Relaxed structures from a DFT study of these cases:
- an O vacancy with added F near the interface of SiO2 on the polar faces of GaN
- an O vacancy near the interface of SiO2 on the polar faces of GaN

They can include metastable forms and reference structures, such as a clean host or a free molecule. Learned potentials proposed many of the starting structures, and made any amorphous part.

A periodic cell (FGa79H6N75O73Si33, charge -1), relaxed in r2SCAN:
267
Lattice="11.4786 0 0 -0.4415 11.4701 0 0.483 -0.349 25.1699" pbc="T T T"
N 8.428 7.242 0.499
N 2.281 8.836 0.457
N 9.388 4.207 0.696
N 6.246 4.906 0.745
N 3.232 5.74 0.71
N 0.114 6.478 0.723
N 5.389 8.033 0.699
N 4.579 11.114 0.733
N 1.004 3.461 0.84
N 10.675 9.557 0.84
N 1.864 0.422 0.864
N 10.32 1.197 0.89
N 7.194 1.953 0.901
N 4.085 2.694 0.853
N 7.707 10.374 0.866
Ga 8.011 5.455 1.249
Ga 10.231 7.732 1.243
Ga 4.058 9.368 1.239
Ga 3.692 0.861 1.325
Ga 1.881 7.059 1.27
Ga 7.172 8.581 1.33
Ga 1.002 10.068 1.332
Ga 6.734 0.131 1.364
Ga 8.976 2.441 1.41
Ga 2.772 3.984 1.385
Ga 11.127 4.736 1.368
Ga 4.998 6.228 1.364
Ga 0.573 1.684 1.482
Ga 5.845 3.188 1.471
Ga 9.435 10.901 1.479
N 10.237 7.773 3.245
N 3.654 0.905 3.34
N 2.764 3.975 3.336
N 11.142 4.724 3.325
N 8.051 5.502 3.251
N 4.978 6.263 3.313
N 1.887 7.043 3.257
N 7.175 8.544 3.29
N 4.072 9.311 3.255
N 1.005 10.061 3.301
N 6.746 0.134 3.36
N 0.572 1.679 3.416
N 8.944 2.445 3.377
N 5.844 3.196 3.404
N 9.408 10.852 3.416
Ga 3.208 5.765 3.932
Ga 0.108 6.525 3.9
Ga 8.491 7.266 3.932
Ga 5.4 8.055 3.929
Ga 2.335 8.812 3.941
Ga 10.723 9.542 3.944
Ga 4.531 11.091 3.937
Ga 1.899 0.377 3.959
Ga 10.277 1.176 4.012
Ga 7.175 1.911 3.986
Ga 4.07 2.68 3.99
Ga 1 3.471 3.979
Ga 9.365 4.243 3.951
Ga 6.303 4.995 3.957
Ga 7.621 10.329 3.965
N 1.88 0.378 5.925
N 7.161 1.922 5.938
N 0.991 3.461 5.922
N 9.36 4.245 5.912
N 6.294 5 5.918
N 3.218 5.758 5.889
N 0.115 6.521 5.881
N 8.492 7.276 5.904
N 5.415 8.047 5.908
N 2.336 8.824 5.909
N 10.731 9.554 5.906
N 7.624 10.323 5.933
N 4.532 11.09 5.925
N 10.274 1.164 5.97
N 4.067 2.695 5.951
Ga 3.64 0.892 6.547
Ga 8.925 2.452 6.529
Ga 5.847 3.217 6.549
Ga 11.138 4.729 6.521
Ga 1.897 7.032 6.503
Ga 10.257 7.788 6.536
Ga 9.401 10.82 6.543
Ga 6.742 0.132 6.556
Ga 0.583 1.671 6.558
Ga 2.741 3.992 6.551
Ga 8.041 5.507 6.584
Ga 4.973 6.268 6.565
Ga 7.177 8.548 6.57
Ga 4.101 9.313 6.569
Ga 1.001 10.078 6.572
N 1.92 7.038 8.436
N 6.754 0.135 8.526
N 3.632 0.897 8.509
N 0.595 1.664 8.524
N 8.91 2.449 8.465
N 5.833 3.224 8.505
N 2.709 4.006 8.499
N 11.131 4.709 8.473
N 4.979 6.266 8.538
N 10.251 7.792 8.497
N 7.186 8.552 8.544
N 9.423 10.806 8.501
N 8.021 5.505 8.558
N 4.117 9.31 8.555
N 1.004 10.086 8.558
Ga 10.257 1.169 9.014
Ga 0.149 6.515 8.998
Ga 7.153 1.943 9.13
Ga 4.04 2.723 9.064
Ga 9.362 4.216 9.125
Ga 2.324 8.789 9.142
Ga 4.536 11.128 9.124
Ga 1.897 0.391 9.224
Ga 0.966 3.455 9.181
Ga 6.254 4.979 9.24
Ga 3.205 5.766 9.18
Ga 8.499 7.279 9.202
Ga 5.449 8.02 9.208
Ga 10.735 9.539 9.208
Ga 7.661 10.338 9.17
N 10.222 1.18 10.896
N 0.215 6.517 10.866
N 3.976 2.756 10.952
N 7.114 1.952 11.085
N 9.346 4.202 11.069
N 3.217 5.761 11.107
N 2.361 8.794 11.097
N 7.728 10.363 11.125
N 4.525 11.147 11.116
N 0.891 3.426 11.211
N 8.497 7.267 11.187
N 5.474 8.044 11.239
N 1.918 0.402 11.291
N 6.206 4.952 11.26
N 10.781 9.483 11.257
Ga 4.116 9.336 11.483
Ga 11.095 4.838 11.602
Ga 6.788 0.156 11.71
Ga 3.736 1.044 11.741
Ga 0.424 1.571 11.703
Ga 8.911 2.413 11.667
Ga 5.709 3.116 11.732
Ga 10.34 7.591 11.67
Ga 9.527 10.904 11.684
Ga 2.708 3.996 11.799
Ga 8.008 5.444 11.774
Ga 1.883 6.994 11.789
Ga 7.258 8.617 11.901
Ga 1.086 10.029 11.927
Ga 4.902 6.261 11.971
O 10.627 6.035 13.058
O 10.948 0.323 13.192
O 4.872 2.052 13.217
H 2.715 3.944 13.326
H 1.672 6.926 13.298
O 8.934 1.997 13.435
O 6.636 -0.148 13.456
O 8.18 5.296 13.566
O 7.374 8.946 13.699
O 1.465 9.769 13.675
O 4.786 6.347 13.802
Si 9.602 5.575 14.248
Si 9.816 0.931 14.259
Si 7.054 10.369 14.423
Si 4.957 2.434 14.821
O 8.487 11.126 14.755
O 6.062 3.643 14.874
O 3.175 8.081 14.902
O 10.145 4.25 14.972
Si 2.391 9.497 14.953
O 3.545 10.652 14.965
Si 3.931 6.67 15.139
O 3.51 2.928 15.346
O 9.623 6.832 15.271
O 2.812 5.493 15.375
O 10.582 1.683 15.469
O 0.982 3.506 15.713
O 6.088 10.26 15.738
O 5.424 1.211 15.756
Si 10.892 3.206 15.949
Si 2.494 4.022 15.976
O 7.37 5.856 16.029
Si 4.716 11.095 16.007
Si 6.779 4.327 16.163
O 1.556 9.556 16.322
Si 8.523 6.957 16.439
O 4.79 6.798 16.55
O 7.909 3.314 16.705
O 8.201 8.538 16.652
O 10.53 9.857 16.859
O 5.621 4.452 17.294
O 10.348 3.351 17.483
Si 0.52 9.599 17.535
Si 9.046 9.659 17.49
O 4.167 10.829 17.503
O 2.631 4.076 17.564
O 8.157 10.996 17.668
Si 5.273 5.938 17.866
O 9.121 6.484 17.864
Si 8.814 3.212 18.058
O 0.563 8.181 18.343
O 0.922 10.827 18.534
O 6.609 6.438 18.685
O 8.56 1.825 18.819
O 4.069 5.811 18.928
Si 4.864 -0.178 19.047
Si 8.011 0.317 18.98
Si 2.764 4.84 18.969
O 9.389 9.206 19.013
O 6.425 0.211 19.063
O 8.371 4.382 19.095
Si 8.145 5.988 19.069
O 1.47 5.785 19.227
O 4.029 1.178 19.353
Si 1.009 7.286 19.628
O 2.941 3.655 20.032
O 3.986 10.046 20.02
Si 1.194 -0.114 20.072
O 1.686 1.402 20.346
O 2.292 8.007 20.294
O 8.138 11.081 20.328
Si 3.176 2.097 20.408
Si 9.438 10.131 20.357
O 10.676 11.165 20.449
O 8.605 6.657 20.455
O 11.233 7.125 20.659
F 6.368 2.572 20.969
Si 2.84 9.375 20.967
O 1.611 10.418 21.056
Si 9.777 7.391 21.309
O 9.52 8.983 21.474
O 3.989 2.143 21.799
O 5.769 0.222 22.024
Si 5.577 1.799 22.127
O 3.205 9.008 22.508
O 9.637 6.811 22.835
O 1.177 7.535 23.445
O 6.216 2.329 23.535
O 4.982 4.544 23.472
O 11.086 4.593 23.499
O 5.587 9.105 23.523
O 9.854 2.249 23.618
O 8.418 4.496 23.645
O 2.368 4.968 23.576
O 6.926 6.654 23.631
O 1.258 1.107 23.734
Ga 5.275 10.911 23.698
O 4.239 6.95 23.798
Si 2.253 8.653 23.799
O 8.249 8.708 23.812
O 9.761 10.751 23.781
O 3.925 0.246 23.922
Ga 0.809 5.837 23.938
Si 8.487 7.125 23.932
O 1.389 10.034 23.947
O 7.57 -0.209 23.975
Si 9.821 3.789 24.039
Ga 6.658 4.085 23.956
Ga 10.945 0.897 24.079
Si 3.807 5.393 24.077
Si 5.683 7.658 24.089
Si 2.384 0.072 24.241
Si 8.31 10.251 24.253
H 7.633 1.543 25.043
H 4.661 2.326 24.999
H 1.499 3.048 24.987
H 11.139 9.334 24.993

A periodic cell (FGa79H6N75O73Si33, charge -1), relaxed in r2SCAN:
267
Lattice="11.4786 0 0 -0.4415 11.4701 0 0.483 -0.349 25.1699" pbc="T T T"
N 2.296 8.868 0.429
N 8.448 7.219 0.507
N 4.583 11.135 0.602
N 9.372 4.199 0.7
N 6.239 4.899 0.739
N 3.209 5.755 0.721
N 0.106 6.5 0.713
N 5.4 8.028 0.685
N 1.882 0.482 0.838
N 1.001 3.487 0.845
N 10.701 9.581 0.822
N 7.711 10.374 0.845
N 10.305 1.205 0.903
N 7.188 1.943 0.895
N 4.101 2.741 0.962
Ga 4.063 9.366 1.212
Ga 3.709 0.902 1.347
Ga 8.003 5.449 1.263
Ga 1.868 7.084 1.26
Ga 10.242 7.752 1.251
Ga 7.188 8.565 1.32
Ga 1.023 10.108 1.307
Ga 6.747 0.131 1.383
Ga 8.969 2.448 1.434
Ga 2.754 4.015 1.434
Ga 11.113 4.758 1.357
Ga 4.988 6.218 1.367
Ga 0.556 1.72 1.494
Ga 5.871 3.206 1.518
Ga 9.446 10.906 1.491
N 1.889 7.06 3.246
N 10.242 7.788 3.242
N 4.083 9.33 3.216
N 6.743 0.132 3.343
N 3.67 0.903 3.329
N 11.139 4.735 3.317
N 8.051 5.507 3.255
N 4.978 6.267 3.31
N 7.181 8.548 3.275
N 1.014 10.083 3.273
N 0.576 1.689 3.416
N 8.944 2.448 3.387
N 5.86 3.202 3.433
N 2.758 3.989 3.367
N 9.41 10.857 3.415
Ga 3.207 5.783 3.946
Ga 0.112 6.534 3.902
Ga 8.498 7.272 3.936
Ga 5.405 8.061 3.92
Ga 2.34 8.828 3.928
Ga 10.736 9.552 3.944
Ga 1.904 0.387 3.964
Ga 10.282 1.181 4.024
Ga 7.182 1.911 4.008
Ga 4.075 2.691 4.002
Ga 0.992 3.485 3.996
Ga 9.367 4.251 3.962
Ga 6.307 5.008 3.979
Ga 7.628 10.326 3.97
Ga 4.535 11.09 3.959
N 1.891 0.384 5.918
N 7.169 1.918 5.944
N 0.993 3.465 5.927
N 9.367 4.248 5.913
N 6.299 5.006 5.925
N 3.224 5.766 5.892
N 0.123 6.525 5.874
N 8.5 7.28 5.899
N 5.42 8.053 5.891
N 2.346 8.832 5.89
N 10.745 9.56 5.897
N 7.631 10.326 5.925
N 4.54 11.093 5.922
N 10.283 1.166 5.97
N 4.072 2.696 5.951
Ga 8.935 2.454 6.54
Ga 11.145 4.734 6.533
Ga 1.903 7.041 6.506
Ga 10.268 7.793 6.537
Ga 9.412 10.82 6.548
Ga 6.75 0.131 6.571
Ga 3.647 0.895 6.561
Ga 0.593 1.675 6.572
Ga 5.853 3.219 6.558
Ga 2.746 3.998 6.561
Ga 8.048 5.511 6.594
Ga 4.979 6.275 6.575
Ga 7.182 8.549 6.572
Ga 4.108 9.313 6.575
Ga 1.012 10.083 6.58
N 1.931 7.04 8.431
N 6.762 0.132 8.525
N 3.642 0.895 8.51
N 0.61 1.663 8.526
N 8.919 2.447 8.465
N 5.842 3.224 8.501
N 2.717 4.006 8.5
N 11.142 4.709 8.473
N 4.987 6.269 8.535
N 10.265 7.793 8.488
N 7.194 8.552 8.534
N 4.128 9.309 8.544
N 9.436 10.803 8.495
N 8.03 5.503 8.555
N 1.017 10.087 8.556
Ga 10.27 1.167 9.02
Ga 0.162 6.515 9.006
Ga 7.16 1.943 9.138
Ga 4.049 2.723 9.073
Ga 9.373 4.215 9.131
Ga 4.543 11.124 9.137
Ga 1.91 0.389 9.245
Ga 0.976 3.454 9.198
Ga 6.258 4.979 9.249
Ga 3.216 5.768 9.191
Ga 8.513 7.28 9.198
Ga 5.458 8.02 9.22
Ga 2.338 8.788 9.15
Ga 10.75 9.534 9.218
Ga 7.674 10.335 9.171
N 10.237 1.174 10.893
N 0.234 6.513 10.867
N 3.988 2.751 10.951
N 7.123 1.948 11.083
N 9.361 4.197 11.064
N 3.232 5.757 11.109
N 2.38 8.786 11.091
N 7.744 10.357 11.114
N 4.536 11.141 11.113
N 0.901 3.422 11.219
N 8.513 7.265 11.163
N 5.485 8.041 11.236
N 1.934 0.394 11.3
N 6.211 4.947 11.251
N 10.798 9.475 11.256
Ga 4.13 9.332 11.506
Ga 11.107 4.839 11.617
Ga 6.803 0.15 11.709
Ga 0.435 1.561 11.721
Ga 8.922 2.408 11.664
Ga 5.718 3.112 11.745
Ga 10.353 7.579 11.685
Ga 9.541 10.896 11.682
Ga 3.756 1.043 11.768
Ga 2.724 3.993 11.806
Ga 8.015 5.445 11.754
Ga 1.902 6.988 11.805
Ga 7.273 8.605 11.889
Ga 1.107 10.015 11.942
Ga 4.912 6.254 12.011
O 10.62 6.058 13.044
O 10.972 0.314 13.179
O 4.867 2.005 13.201
H 2.751 3.928 13.328
H 1.7 6.914 13.313
O 8.926 1.953 13.415
O 6.208 11.268 13.441
O 8.178 5.323 13.532
O 7.426 8.914 13.678
O 1.528 9.692 13.665
O 4.82 6.349 13.817
Si 9.825 0.909 14.248
Si 9.588 5.597 14.243
Si 7.085 10.326 14.409
O 8.513 11.093 14.733
Si 4.977 2.411 14.811
O 6.11 3.591 14.788
O 10.136 4.242 14.907
O 3.575 10.608 14.95
O 3.225 8.028 14.992
Si 2.438 9.431 14.968
Si 4.036 6.616 15.244
O 3.532 2.889 15.347
O 9.641 6.853 15.256
O 10.585 1.671 15.443
O 2.854 5.455 15.353
O 0.988 3.479 15.542
O 5.459 1.175 15.722
O 6.122 10.22 15.717
Si 10.91 3.207 15.879
Si 2.486 3.996 15.924
O 7.478 5.773 15.983
Si 4.755 11.061 15.973
Si 6.79 4.292 16.111
O 1.546 9.571 16.299
Si 8.537 6.935 16.443
O 7.931 3.262 16.645
O 4.923 6.644 16.582
O 8.207 8.524 16.631
O 10.507 9.889 16.847
O 5.603 4.34 17.181
O 10.385 3.354 17.417
O 2.433 4.008 17.52
Si 0.498 9.598 17.5
Si 9.024 9.648 17.473
O 4.233 10.81 17.481
O 8.11 10.974 17.66
O 9.211 6.498 17.85
Si 8.844 3.213 17.989
Si 5.315 5.684 18.119
O 0.513 8.176 18.293
O 6.724 6.538 18.496
O 0.912 10.802 18.526
O 3.778 5.966 18.663
O 8.6 1.83 18.784
Si 2.623 4.876 18.865
Si 4.877 -0.16 19.008
Si 8.014 0.34 18.958
O 8.427 4.385 19.025
Si 8.171 5.992 19.009
O 9.38 9.211 19.003
O 6.423 0.288 19.127
O 1.304 5.762 19.23
O 3.99 1.176 19.265
F 5.595 4.756 19.525
Si 0.961 7.299 19.584
O 2.863 3.692 19.942
O 4.019 10.063 19.995
Si 1.198 -0.132 20.055
O 2.258 8.033 20.224
O 1.653 1.406 20.28
Si 3.123 2.141 20.255
Si 9.421 10.123 20.347
O 8.151 11.114 20.315
O 8.613 6.619 20.436
O 10.699 11.102 20.492
O 11.224 7.223 20.678
Si 2.862 9.367 20.908
O 1.675 10.458 21.049
Si 9.743 7.395 21.282
O 9.413 8.977 21.477
O 3.95 2.215 21.649
O 5.336 0.051 22.324
O 3.24 8.927 22.444
Si 4.824 1.5 22.777
O 9.65 6.777 22.815
O 5.713 8.974 23.415
O 4.898 4.46 23.531
O 11.054 4.601 23.541
O 1.11 7.667 23.513
O 6.049 2.244 23.556
O 9.768 2.236 23.621
O 8.359 4.43 23.636
O 2.31 5.054 23.57
O 1.111 1.2 23.728
O 6.962 6.568 23.651
O 7.78 -0.236 23.803
O 4.269 6.914 23.798
O 8.296 8.642 23.843
Si 2.289 8.714 23.755
Ga 5.589 10.719 23.767
O 9.905 10.656 23.828
O 3.693 1.062 23.937
Ga 6.596 4.011 23.942
Ga 0.747 5.918 23.914
Si 8.518 7.056 23.931
O 1.651 10.216 23.863
Si 9.784 3.777 24.043
Ga 10.848 0.899 24.095
Si 3.762 5.391 24.091
Si 5.726 7.568 24.082
Si 2.312 0.296 24.244
Si 8.435 10.178 24.241
H 7.642 1.562 25.038
H 1.495 3.087 24.991
H 11.127 9.349 24.975
H 4.66 2.415 25.115

A periodic cell (FGa79H6N75O73Si33, charge -1), relaxed in r2SCAN:
267
Lattice="11.4786 0 0 -0.4415 11.4701 0 0.483 -0.349 25.1699" pbc="T T T"
N 2.312 8.864 0.433
N 8.485 7.25 0.53
N 4.599 11.141 0.599
N 9.395 4.216 0.724
N 0.125 6.503 0.744
N 5.413 8.048 0.703
N 1.902 0.487 0.843
N 3.221 5.779 0.791
N 10.723 9.597 0.833
N 7.723 10.394 0.845
N 10.324 1.219 0.918
N 7.201 1.969 0.875
N 4.132 2.766 0.941
N 1.03 3.495 0.871
N 6.288 5.013 0.972
Ga 4.083 9.377 1.215
Ga 3.74 0.934 1.326
Ga 8.029 5.479 1.301
Ga 1.884 7.088 1.291
Ga 10.264 7.766 1.263
Ga 7.201 8.578 1.332
Ga 1.046 10.116 1.317
Ga 6.76 0.164 1.371
Ga 8.976 2.469 1.44
Ga 11.131 4.759 1.382
Ga 5.011 6.25 1.43
Ga 0.578 1.73 1.503
Ga 5.904 3.289 1.459
Ga 2.789 4.026 1.465
Ga 9.459 10.919 1.495
N 4.095 9.354 3.226
N 6.761 0.152 3.34
N 3.686 0.925 3.321
N 11.164 4.746 3.342
N 8.11 5.537 3.319
N 1.895 7.08 3.278
N 10.263 7.812 3.259
N 7.197 8.568 3.292
N 1.032 10.1 3.284
N 0.593 1.703 3.427
N 8.961 2.465 3.398
N 5.875 3.207 3.428
N 2.778 4.003 3.397
N 4.969 6.316 3.386
N 9.426 10.873 3.423
Ga 6.327 5.026 3.93
Ga 0.122 6.55 3.916
Ga 5.418 8.091 3.943
Ga 2.357 8.845 3.937
Ga 10.754 9.57 3.948
Ga 4.55 11.115 3.948
Ga 1.927 0.406 3.96
Ga 10.295 1.198 4.024
Ga 7.19 1.936 4
Ga 4.108 2.708 3.997
Ga 1.014 3.497 4.007
Ga 9.391 4.266 3.984
Ga 3.216 5.803 3.971
Ga 8.52 7.297 3.957
Ga 7.64 10.347 3.967
N 1.905 0.4 5.922
N 7.184 1.934 5.949
N 1.005 3.479 5.944
N 9.385 4.258 5.939
N 6.313 5.022 5.919
N 3.227 5.782 5.921
N 0.131 6.541 5.895
N 8.514 7.306 5.925
N 5.435 8.081 5.92
N 2.357 8.849 5.906
N 10.757 9.578 5.909
N 7.643 10.346 5.931
N 4.552 11.112 5.924
N 10.296 1.181 5.977
N 4.086 2.712 5.96
Ga 8.946 2.467 6.542
Ga 5.869 3.241 6.544
Ga 11.157 4.749 6.542
Ga 1.91 7.058 6.515
Ga 10.279 7.811 6.545
Ga 9.422 10.838 6.545
Ga 6.762 0.15 6.564
Ga 3.661 0.914 6.553
Ga 0.603 1.688 6.568
Ga 2.76 4.01 6.56
Ga 8.057 5.526 6.583
Ga 4.996 6.288 6.56
Ga 7.196 8.572 6.579
Ga 4.119 9.335 6.577
Ga 1.024 10.101 6.576
N 1.933 7.057 8.447
N 6.77 0.147 8.528
N 3.649 0.911 8.511
N 0.614 1.677 8.533
N 8.928 2.46 8.476
N 5.852 3.238 8.503
N 2.725 4.019 8.506
N 11.149 4.725 8.491
N 4.996 6.282 8.537
N 10.271 7.808 8.502
N 7.204 8.569 8.548
N 9.441 10.821 8.501
N 8.04 5.517 8.561
N 4.131 9.326 8.557
N 1.023 10.103 8.56
Ga 10.276 1.182 9.02
Ga 0.166 6.53 9.012
Ga 7.169 1.957 9.13
Ga 4.059 2.737 9.061
Ga 9.378 4.228 9.133
Ga 2.341 8.805 9.148
Ga 4.552 11.141 9.126
Ga 1.916 0.405 9.229
Ga 0.985 3.47 9.189
Ga 6.271 4.993 9.234
Ga 3.224 5.782 9.176
Ga 8.518 7.29 9.197
Ga 5.465 8.034 9.204
Ga 10.752 9.552 9.208
Ga 7.68 10.352 9.169
N 10.241 1.188 10.902
N 3.992 2.762 10.947
N 0.228 6.526 10.88
N 7.128 1.958 11.085
N 9.361 4.206 11.079
N 3.232 5.77 11.103
N 2.379 8.802 11.101
N 7.745 10.371 11.119
N 4.538 11.156 11.108
N 0.907 3.438 11.219
N 8.515 7.27 11.178
N 5.488 8.053 11.232
N 10.793 9.489 11.246
N 1.934 0.408 11.299
N 6.219 4.958 11.253
Ga 4.135 9.346 11.481
Ga 11.108 4.848 11.616
Ga 6.802 0.161 11.702
Ga 3.754 1.05 11.744
Ga 0.444 1.582 11.696
Ga 8.924 2.415 11.672
Ga 5.723 3.122 11.72
Ga 10.351 7.601 11.674
Ga 9.541 10.907 11.681
Ga 2.728 4.005 11.793
Ga 8.019 5.452 11.767
Ga 1.901 7.001 11.792
Ga 7.275 8.617 11.878
Ga 1.093 10.032 11.92
Ga 4.918 6.269 11.961
O 10.625 6.04 13.074
O 10.94 0.291 13.196
O 4.871 2.015 13.201
H 2.754 3.938 13.316
H 1.691 6.911 13.299
O 8.916 1.956 13.43
O 6.19 11.278 13.437
O 8.168 5.31 13.559
O 7.415 8.917 13.675
O 1.431 9.715 13.665
O 4.803 6.359 13.789
Si 9.591 5.561 14.25
Si 9.804 0.896 14.255
Si 7.061 10.328 14.396
Si 4.941 2.386 14.806
O 8.473 11.1 14.764
O 6.041 3.596 14.871
O 10.114 4.206 14.936
O 3.158 8.047 14.923
Si 2.359 9.453 14.94
O 3.513 10.611 14.937
Si 3.932 6.64 15.123
O 3.49 2.871 15.328
O 2.816 5.451 15.306
O 9.617 6.776 15.319
O 10.57 1.645 15.464
O 0.961 3.478 15.644
O 5.411 1.154 15.731
O 6.074 10.187 15.687
Si 10.875 3.176 15.917
Si 2.473 3.991 15.912
O 7.355 5.78 16.038
Si 4.713 11.032 15.952
Si 6.757 4.259 16.172
O 1.498 9.519 16.293
O 4.78 6.735 16.541
Si 8.495 6.881 16.471
O 7.883 3.232 16.699
O 8.139 8.458 16.661
O 10.449 9.807 16.829
O 5.594 4.384 17.3
O 10.337 3.32 17.454
O 2.577 4.08 17.497
Si 0.44 9.518 17.488
Si 8.974 9.593 17.48
O 4.211 10.735 17.457
O 8.052 10.91 17.665
Si 5.247 5.876 17.865
O 9.075 6.418 17.902
Si 8.809 3.15 18.039
O 0.467 8.084 18.262
O 0.852 10.707 18.521
O 6.573 6.368 18.695
O 8.576 1.752 18.799
Si 2.706 4.824 18.909
O 4.019 5.776 18.903
Si 4.833 -0.222 18.983
Si 7.966 0.269 18.974
O 9.342 9.151 19
O 6.371 0.257 19.118
O 8.353 4.297 19.085
Si 8.096 5.897 19.104
O 3.918 1.105 19.187
O 1.418 5.755 19.205
Si 0.948 7.258 19.578
O 2.853 3.6 19.931
Si 1.14 -0.199 20.039
O 3.985 10.008 19.968
O 1.56 1.354 20.187
Si 3.048 2.03 20.211
O 2.222 8.033 20.195
O 8.091 11.023 20.32
Si 9.38 10.055 20.353
O 8.584 6.574 20.474
O 10.645 11.05 20.476
O 11.204 7.114 20.649
Si 2.839 9.343 20.924
O 1.655 10.445 21.043
Si 9.743 7.325 21.311
F 6.579 4.471 21.413
O 9.434 8.911 21.473
O 3.842 2.042 21.601
O 5.214 -0.139 22.309
O 3.215 8.857 22.434
Si 4.789 1.358 22.694
O 9.661 6.741 22.84
Ga 6.606 3.921 23.096
O 6.096 2.127 23.214
O 5.705 8.921 23.419
O 1.115 7.635 23.53
O 9.8 2.238 23.627
O 11.05 4.604 23.563
O 2.358 5.008 23.63
O 1.139 1.186 23.72
O 8.315 4.357 23.705
O 7.007 6.569 23.667
O 7.767 -0.264 23.77
O 4.946 4.285 23.818
O 4.333 6.814 23.784
Si 2.289 8.689 23.775
O 8.338 8.65 23.839
Ga 5.587 10.664 23.77
O 9.909 10.678 23.822
O 3.725 1.042 23.947
O 1.68 10.205 23.859
Ga 0.788 5.877 23.958
Si 8.541 7.063 23.965
Ga 10.875 0.911 24.115
Si 9.77 3.779 24.069
Si 5.754 7.522 24.103
Si 3.82 5.317 24.175
Si 8.445 10.186 24.241
Si 2.336 0.286 24.253
H 7.677 1.611 25.018
H 1.533 3.107 25.017
H 11.145 9.361 24.986
H 4.661 2.516 25.096
